Relaxed structures: GaAs0.8125P0.1875/Al0.9375Ga0.0625As on GaAs(001)

Each layer is strained to the substrate's lattice, and an alloy is one quasirandom cell.

A superlattice of the two layers (Al23As44Ga25P4), relaxed in r2SCAN:
96
Lattice="7.9917 0 0 0 7.9917 0 0 0 33.7568" pbc="T T T"
Ga 3.996 0 0.664
Ga 0 4.008 0.684
Ga 3.996 3.996 0.664
Ga 0 7.98 0.684
As 2.005 4.006 2.086
As 5.987 4.006 2.086
As 2.005 7.982 2.086
As 5.987 7.982 2.086
Ga 1.996 1.998 3.477
Ga 5.996 1.998 3.476
Ga 2.041 5.994 3.517
Ga 5.951 5.994 3.517
As 0 1.998 4.896
As 3.996 1.998 4.873
As 0 5.994 4.895
P 3.996 5.994 4.875
Ga 3.996 4.041 6.236
Ga 3.996 7.947 6.236
Ga 0 3.998 6.309
Ga 0 7.989 6.309
As 2.024 4.002 7.683
As 5.967 4.002 7.683
As 2.024 7.985 7.683
As 5.967 7.985 7.683
Ga 2.056 1.998 9.091
Ga 5.936 1.998 9.091
Ga 2.05 5.994 9.099
Ga 5.942 5.994 9.099
As 0 1.998 10.455
P 3.996 1.998 10.461
As 0 5.994 10.453
P 3.996 5.994 10.461
Ga 3.996 0 11.782
Ga 3.996 3.996 11.782
Ga 0 4.003 11.861
Ga 0 7.984 11.861
As 2.022 4.004 13.232
As 5.969 4.004 13.232
As 2.022 7.984 13.232
As 5.969 7.984 13.233
Ga 2.011 1.998 14.625
Ga 5.98 1.998 14.625
Ga 2.055 5.994 14.663
Ga 5.937 5.994 14.663
As 0 1.998 16.03
As 0 5.994 16.026
P 3.996 5.994 16.05
As 3.996 1.998 16.054
Al 0 3.999 17.438
Al 3.996 4.04 17.415
Al 3.996 7.948 17.415
Al 0 7.988 17.438
As 2.005 4.004 18.844
As 5.987 4.005 18.843
As 2.005 7.983 18.844
As 5.987 7.983 18.843
Al 2.006 1.998 20.254
Al 5.986 1.998 20.253
Al 1.997 5.994 20.269
Al 5.995 5.994 20.269
As 3.997 1.998 21.682
As 7.991 1.998 21.667
As 0 5.994 21.685
As 3.996 5.994 21.684
Al 0 0.002 23.095
Al 3.995 -0.001 23.1
Al 0 3.993 23.095
Al 3.995 3.996 23.1
As 1.997 0.002 24.514
As 5.995 0.005 24.513
As 1.997 3.994 24.514
As 5.995 3.991 24.513
Al 1.998 1.998 25.933
Al 5.994 1.998 25.936
Al 1.998 5.994 25.928
Ga 5.994 5.994 25.932
As 0 1.998 27.349
As 3.995 1.998 27.35
As 0.004 5.994 27.351
As 3.992 5.994 27.353
Al 3.997 0.002 28.768
Al 7.99 0.001 28.765
Al 3.997 3.994 28.768
Al 7.99 3.995 28.765
As 1.996 0.001 30.183
As 5.996 0.002 30.185
As 1.996 3.995 30.183
As 5.996 3.994 30.185
Al 1.991 1.998 31.604
Al 6.001 1.998 31.606
Al 1.996 5.994 31.597
Al 5.996 5.994 31.597
As 0 1.998 33.03
As 3.995 1.998 33.005
As 0 5.994 33.008
As 3.996 5.994 33.003
